Relaxed crystal structures

Cr2O3F (Amm2), relaxed in r2SCAN+U:
{"group": "Amm2", "cell": {"a": 2.957, "b": 6.19, "c": 6.54}, "sites": [["Cr", "2a", 0, 0, 0], ["Cr", "2b", 0.5, 0, 0.5352], ["F", "2a", 0, 0, 0.3201], ["O", "2a", 0, 0, 0.7118], ["O", "4e", 0.5, 0.199, 0.013]]}

Cr2O3F (Pc), relaxed in r2SCAN+U:
{"group": "Pc", "cell": {"a": 5.367, "b": 4.496, "c": 5.401, "beta": 113.37}, "sites": [["Cr", "2a", 0.0125, 0.7252, 0.0075], ["Cr", "2a", 0.4905, 0.7451, 0.5095], ["F", "2a", 0.8524, 0.0485, 0.1596], ["O", "2a", 0.1542, 0.4492, 0.8511], ["O", "2a", 0.3435, 0.0576, 0.6598], ["O", "2a", 0.6588, 0.4436, 0.362]]}

Cr2O3F (Pc), relaxed in r2SCAN+U:
{"group": "Pc", "cell": {"a": 4.407, "b": 5.398, "c": 4.967, "beta": 87.66}, "sites": [["Cr", "2a", 0.98, 0.1369, 0.243], ["Cr", "2a", 0.5123, 0.6611, 0.2673], ["F", "2a", 0.2508, 0.3828, 0.4307], ["O", "2a", 0.7116, 0.3862, 0.0904], ["O", "2a", 0.7521, 0.8852, 0.0861], ["O", "2a", 0.221, 0.8778, 0.4124]]}

Cr2O3F (P1), relaxed in r2SCAN+U:
{"group": "P1", "cell": {"a": 4.407, "b": 5.428, "c": 7.613, "alpha": 77.94, "beta": 90.07, "gamma": 87.57}, "sites": [["Cr", "1a", 0.731, 0.83, 0.171], ["Cr", "1a", 0.271, 0.3599, 0.1592], ["Cr", "1a", 0.2837, 0.9672, 0.5031], ["Cr", "1a", 0.748, 0.4382, 0.4916], ["Cr", "1a", 0.269, 0.1697, 0.8279], ["Cr", "1a", 0.732, 0.6356, 0.8341], ["F", "1a", 0.0235, 0.0466, 0.2767], ["F", "1a", 0.9903, 0.6906, 0.6092], ["F", "1a", 0.9692, 0.8918, 0.9409], ["O", "1a", 0.475, 0.1165, 0.0573], ["O", "1a", 0.5166, 0.6154, 0.0523], ["O", "1a", 0.989, 0.5413, 0.2739], ["O", "1a", 0.5313, 0.7405, 0.3917], ["O", "1a", 0.5017, 0.2456, 0.3842], ["O", "1a", 0.0339, 0.1961, 0.6066], ["O", "1a", 0.4816, 0.9138, 0.7267], ["O", "1a", 0.5365, 0.4175, 0.7192], ["O", "1a", 0.0354, 0.3997, 0.9382]]}

Cr2O3F (Amm2), relaxed in HSE06:
{"group": "Amm2", "cell": {"a": 2.965, "b": 6.112, "c": 6.556}, "sites": [["Cr", "2a", 0, 0, 0], ["Cr", "2b", 0.5, 0, 0.5363], ["F", "2a", 0, 0, 0.3193], ["O", "2a", 0, 0, 0.708], ["O", "4e", 0.5, 0.2045, 0.0094]]}

Cr2O3F (Pmn21), relaxed in r2SCAN+U:
{"group": "Pmn2_1", "cell": {"a": 2.959, "b": 8.994, "c": 4.503}, "sites": [["Cr", "2a", 0, 0.8527, -0.0005], ["Cr", "2a", 0, 0.3812, 1], ["F", "2a", 0, 0.0268, 0.2998], ["O", "2a", 0, 0.7203, 0.6862], ["O", "2a", 0, 0.5242, 0.3039], ["O", "2a", 0, 0.2295, 0.6949]]}
